Relaxed structures: Fm-3m Al(100) on I41md TaP(103)

10 cells of Al(100) on 3 of TaP(103), with [010] along [3-1-1]; the film is strained by −1.5% and −3.6% in the plane and +3.0% along its normal. The learned potential PET-MAD placed the film on the substrate, for up to three pairs of terminations. DFT then relaxed up to 6 Å on each side of the interface, with the rest of the substrate held and the rest of the film rigid, and the same atoms of each slab alone.

The interface (Al60P30Ta30), relaxed in r2SCAN+rVV10:
120
Lattice="1.6588 7.5478 0 -9.9531 0 0 0 0 36" pbc="T T F"
P -6.635 0.379 6.555
P -3.318 0.379 6.555
P 0 0.379 6.555
Ta -8.295 2.226 6.746
Ta -4.977 2.226 6.746
Ta -1.659 2.226 6.746
Ta -8.296 5.571 7.108
Ta -4.978 5.571 7.108
Ta -1.66 5.571 7.108
P -6.636 3.841 7.5
P -3.318 3.841 7.5
P 0 3.841 7.5
Ta -8.293 0.151 8.675
Ta -4.976 0.151 8.675
Ta -1.658 0.151 8.675
Ta -8.294 3.345 9.419
Ta -4.976 3.345 9.419
Ta -1.659 3.345 9.419
P -8.295 5.904 9.467
P -4.977 5.904 9.467
P -1.659 5.904 9.467
P -6.636 1.52 10.049
P -3.318 1.52 10.049
P 0 1.52 10.049
Ta -6.635 5.468 11.296
Ta -3.318 5.468 11.296
Ta 0 5.468 11.296
Ta -8.294 1.148 11.919
Ta -4.976 1.148 11.919
Ta -1.659 1.148 11.919
P -8.294 3.665 11.921
P -4.977 3.665 11.921
P -1.659 3.665 11.921
P -4.979 6.889 12.55
P -1.659 6.891 12.55
P -8.291 6.889 12.55
Ta -6.641 3.281 13.796
Ta -3.321 3.276 13.786
Ta 0.008 3.278 13.793
P -8.287 1.466 14.41
P -4.985 1.468 14.406
P -1.66 1.47 14.398
Ta -6.636 6.497 14.437
Ta -3.324 6.499 14.43
Ta 0.01 6.498 14.43
P -4.993 4.705 15.042
P -1.653 4.708 15.01
P -8.29 4.696 15.08
Ta -3.326 1.056 16.246
Ta -6.618 1.065 16.269
Ta 0.01 1.058 16.256
Ta -3.316 4.3 16.812
Ta -0.045 4.349 16.92
P -0.011 6.869 16.932
Ta -6.625 4.325 16.964
P -3.284 6.818 16.968
P -6.632 6.881 16.959
P -1.661 2.521 17.42
P -8.331 2.541 17.464
P -4.96 2.507 17.479
Al -2.172 5.52 19.017
Al -5.411 0.271 19.164
Al -9.165 0.947 19.191
Al -3.072 1.77 19.237
Al -8.361 4.722 19.231
Al -6.069 6.184 19.202
Al -6.775 2.521 19.327
Al -4.497 4.114 19.313
Al 0.139 7.012 19.309
Al -0.669 3.298 19.47
Al -1.808 7.389 21.219
Al -7.279 0.61 21.286
Al -1.111 1.339 21.332
Al -4.922 2.116 21.32
Al -8.727 2.885 21.334
Al -2.602 3.662 21.319
Al -4.098 5.94 21.27
Al -7.909 6.628 21.277
Al -6.406 4.397 21.382
Al -0.281 5.173 21.39
Al -5.346 0.232 23.38
Al -9.17 0.973 23.389
Al -3.039 1.716 23.362
Al -6.848 2.479 23.383
Al -0.703 3.243 23.382
Al -4.507 4.02 23.389
Al -8.324 4.777 23.403
Al -2.194 5.531 23.383
Al -6.002 6.292 23.387
Al 0.126 7.036 23.4
Al -7.257 0.612 25.49
Al -1.119 1.367 25.49
Al -4.935 2.121 25.49
Al -8.75 2.876 25.49
Al -2.612 3.631 25.49
Al -6.428 4.386 25.49
Al -0.29 5.14 25.49
Al -4.105 5.895 25.49
Al -7.92 6.65 25.49
Al -1.783 7.405 25.49
Al -5.35 0.233 27.549
Al -9.166 0.988 27.549
Al -3.028 1.743 27.549
Al -6.843 2.498 27.549
Al -0.706 3.252 27.549
Al -4.521 4.007 27.549
Al -8.336 4.762 27.549
Al -2.199 5.517 27.549
Al -6.014 6.271 27.549
Al 0.124 7.026 27.549
Al -7.257 0.61 29.616
Al -1.119 1.365 29.616
Al -4.935 2.119 29.616
Al -8.75 2.874 29.616
Al -2.612 3.629 29.616
Al -6.428 4.384 29.616
Al -0.29 5.138 29.616
Al -4.105 5.893 29.616
Al -7.921 6.648 29.616
Al -1.783 7.403 29.616

The strained slab of Fm-3m Al(100) alone (Al60), relaxed in r2SCAN+rVV10:
60
Lattice="1.6588 7.5478 0 -9.9531 0 0 0 0 24" pbc="T T F"
Al -5.354 0.228 6.794
Al -9.17 0.983 6.794
Al -3.032 1.738 6.794
Al -6.847 2.493 6.794
Al -0.709 3.247 6.794
Al -4.525 4.002 6.794
Al -8.34 4.757 6.794
Al -2.202 5.512 6.794
Al -6.018 6.266 6.794
Al 0.12 7.021 6.794
Al -7.262 0.606 8.852
Al -1.124 1.36 8.852
Al -4.94 2.115 8.852
Al -8.755 2.87 8.852
Al -2.617 3.625 8.852
Al -6.433 4.379 8.852
Al -0.295 5.134 8.852
Al -4.11 5.889 8.852
Al -7.926 6.644 8.852
Al -1.788 7.399 8.852
Al -5.354 0.228 10.925
Al -9.17 0.983 10.925
Al -3.032 1.738 10.925
Al -6.847 2.493 10.925
Al -0.71 3.247 10.925
Al -4.525 4.002 10.925
Al -8.34 4.757 10.925
Al -2.203 5.512 10.925
Al -6.018 6.266 10.925
Al 0.12 7.021 10.925
Al -7.262 0.606 13.024
Al -1.124 1.361 13.024
Al -4.939 2.115 13.024
Al -8.755 2.87 13.024
Al -2.617 3.625 13.024
Al -6.432 4.38 13.024
Al -0.295 5.134 13.024
Al -4.11 5.889 13.024
Al -7.925 6.644 13.024
Al -1.788 7.399 13.024
Al -5.355 0.227 15.083
Al -9.171 0.982 15.083
Al -3.033 1.737 15.083
Al -6.848 2.492 15.083
Al -0.71 3.246 15.083
Al -4.526 4.001 15.083
Al -8.341 4.756 15.083
Al -2.203 5.511 15.083
Al -6.019 6.266 15.083
Al 0.119 7.02 15.083
Al -7.262 0.604 17.15
Al -1.124 1.359 17.15
Al -4.94 2.113 17.15
Al -8.755 2.868 17.15
Al -2.617 3.623 17.15
Al -6.433 4.378 17.15
Al -0.295 5.133 17.15
Al -4.11 5.887 17.15
Al -7.926 6.642 17.15
Al -1.788 7.397 17.15
